Relaxed surfaces of Sc3NbO (Pm-3m)

Miller indices refer to the conventional cell with roughly a = 4.4 Å. A slab's termination, or an adsorbate's site, needn't be the most stable one. Unless it was free, the lattice is the bulk crystal's, which may come from another functional.

A (100) slab (3 Nb, 3 O and 9 Sc atoms, net moment 3 μB), relaxed in r2SCAN with the first 5 atoms held:
15
Lattice="4.4286 0 0 0 4.4286 0 0 0 25.9716" pbc="T T F"
Nb 0 0 11.879
Sc 2.214 2.214 11.879
Sc 2.214 0 14.093
Sc 0 2.214 14.093
O 2.214 2.214 14.093
Nb 0 0 7.492
Sc 2.214 2.214 7.514
O 2.214 2.214 9.646
Sc 2.214 0 9.676
Sc 0 2.214 9.676
Sc 2.214 2.214 16.314
Nb 0 0 16.364
Sc 2.214 0 18.397
Sc 0 2.214 18.397
O 2.214 2.214 18.619

A (210) slab (12 Nb, 12 O and 36 Sc atoms, net moment 3.2 μB), relaxed in r2SCAN with the first 24 atoms held:
60
Lattice="8.8573 0 0 0 9.9027 0 0 0 26.7833" pbc="T T F"
Sc 2.214 2.971 11.411
Sc 6.643 2.971 11.411
Nb 0 7.922 11.411
Nb 4.429 7.922 11.411
Sc 0 0.99 12.401
O 2.214 0.99 12.401
Sc 4.429 0.99 12.401
O 6.643 0.99 12.401
Sc 2.214 5.942 12.401
Sc 6.643 5.942 12.401
Nb 0 3.961 13.392
Nb 4.429 3.961 13.392
Sc 2.214 8.912 13.392
Sc 6.643 8.912 13.392
Sc 2.214 1.981 14.382
Sc 6.643 1.981 14.382
Sc 0 6.932 14.382
O 2.214 6.932 14.382
Sc 4.429 6.932 14.382
O 6.643 6.932 14.382
Nb 0 0 15.372
Nb 4.429 0 15.372
Sc 2.214 4.951 15.372
Sc 6.643 4.951 15.372
Nb 8.811 2.345 7.23
Sc 2.362 0.827 7.506
O 2.213 8.813 8.322
Sc 8.755 9.048 8.418
Sc 6.437 3.513 8.491
Sc 2.395 3.777 8.469
O 6.651 8.712 8.527
Sc 4.537 8.823 8.531
Nb 0.169 1.897 9.47
Nb 4.305 1.897 9.531
Sc 2.139 7.032 9.505
Sc 6.719 6.952 9.569
O 6.646 4.869 10.197
O 2.207 4.995 10.253
Sc 6.598 0.04 10.378
Sc 0.006 4.88 10.374
Sc 2.309 9.856 10.43
Sc 4.423 4.967 10.487
Sc 8.851 2.955 16.296
Sc 4.435 3.042 16.409
Sc 2.17 7.882 16.406
Sc 6.737 7.969 16.353
O 6.635 2.927 16.53
O 2.217 3.053 16.586
Sc 2.291 0.97 17.215
Sc 6.568 0.89 17.278
Nb 4.598 6.025 17.313
Nb 8.734 6.025 17.253
Sc 6.823 4.146 18.314
Sc 2.009 4.41 18.292
Sc 0.109 9.001 18.252
O 2.223 9.113 18.256
Sc 4.326 8.776 18.365
O 6.642 9.012 18.461
Sc 6.791 7.095 19.277
Nb 4.383 5.577 19.553

A (310) slab (16 Nb, 16 O and 48 Sc atoms, net moment 6.1 μB), relaxed in r2SCAN:
80
Lattice="8.8573 0 0 0 14.0046 0 0 0 26.1037" pbc="T T F"
Sc 2.214 4.8 7.64
Sc 2.214 11.22 7.676
O 2.214 2.745 8.013
O 6.643 2.633 8.246
Sc 4.525 2.842 8.265
Sc 8.761 2.842 8.265
Nb 4.461 9.575 8.276
Nb 8.825 9.575 8.276
Sc 2.214 0.737 8.821
Sc 2.214 7.871 8.895
Sc 6.643 7.476 8.969
Sc 6.643 0.764 9.158
O 2.214 12.567 9.322
Nb 0.176 5.655 9.508
Nb 4.253 5.655 9.508
O 6.643 12.61 9.542
Sc 4.455 12.551 9.55
Sc 8.831 12.551 9.55
Sc 6.643 10.449 10.095
Sc 6.643 3.707 10.17
Sc 2.214 3.413 10.299
Sc 2.214 10.55 10.498
Nb 0.052 1.395 10.908
Nb 4.377 1.395 10.908
O 6.643 8.333 10.967
O 2.214 8.413 11.029
Sc 4.439 8.375 10.998
Sc 8.847 8.375 10.998
Sc 2.214 6.245 11.554
Sc 2.214 13.442 11.575
Sc 6.643 13.123 11.692
Sc 6.643 6.34 11.852
Sc 0.009 4.216 12.347
Sc 4.42 4.216 12.347
O 6.643 4.201 12.323
Nb 0.013 11.219 12.292
Nb 4.416 11.219 12.292
O 2.214 4.183 12.4
Sc 6.643 2.052 12.891
Sc 6.643 9.253 12.964
Sc 2.214 8.953 13.14
Sc 2.214 2.15 13.213
O 6.643 0.018 13.704
O 2.214 0 13.78
Nb 4.441 6.987 13.812
Nb 8.845 6.987 13.812
Sc 4.438 13.99 13.757
Sc 8.848 13.99 13.757
Sc 2.214 11.865 14.252
Sc 2.214 5.083 14.412
Sc 6.643 4.764 14.528
Sc 6.643 11.961 14.55
Sc 0.01 9.831 15.105
Sc 4.418 9.831 15.105
O 6.643 9.793 15.075
O 2.214 9.873 15.136
Nb 4.48 2.806 15.195
Nb 8.806 2.806 15.195
Sc 6.643 7.656 15.606
Sc 6.643 0.789 15.804
Sc 2.214 0.495 15.934
Sc 2.214 7.757 16.009
O 2.214 5.596 16.562
Sc 0.026 5.655 16.553
Sc 4.403 5.655 16.553
Nb 4.604 12.551 16.596
Nb 8.682 12.551 16.596
O 6.643 5.639 16.781
Sc 2.214 3.437 16.946
Sc 2.214 10.73 17.135
Sc 6.643 10.335 17.209
Sc 6.643 3.465 17.282
Sc 0.096 1.36 17.839
Sc 4.333 1.36 17.839
Nb 0.032 8.631 17.828
Nb 4.396 8.631 17.828
O 2.214 1.569 17.858
O 6.643 1.457 18.09
Sc 6.643 6.986 18.427
Sc 6.643 13.406 18.463
